Relaxed structures from a DFT study of anatase TiO2; (112) film at +0.5% biaxial strain

They can include metastable forms, forms that only their symmetry keeps from distorting, and reference structures, such as a clean host or a free molecule. Many lattices were held, and may come from another functional. Learned potentials proposed many of the starting structures, and made any amorphous part.

A crystal, started in the anatase structure (TiO2), relaxed in PBEsol while clamped as a (112) film:
{"group": "C2/c", "cell": {"a": 5.311, "b": 5.358, "c": 5.457, "beta": 118.63}, "sites": [["O", "8f", 0.2077, 0.1234, 0.1643], ["Ti", "4e", 0, 0.1268, 0.75]]}

A crystal, started in the anatase structure (TiO2), relaxed in r2SCAN+rVV10 while clamped as a (112) film:
{"group": "C2/c", "cell": {"a": 5.319, "b": 5.365, "c": 5.448, "beta": 118.72}, "sites": [["O", "8f", 0.2082, 0.1235, 0.1653], ["Ti", "4e", 0, 0.127, 0.75]]}

A crystal, started in the anatase structure (TiO2), relaxed in LDA while clamped as a (112) film:
{"group": "C2/c", "cell": {"a": 5.272, "b": 5.319, "c": 5.408, "beta": 118.68}, "sites": [["O", "8f", 0.2082, 0.1234, 0.1652], ["Ti", "4e", 0, 0.1268, 0.75]]}
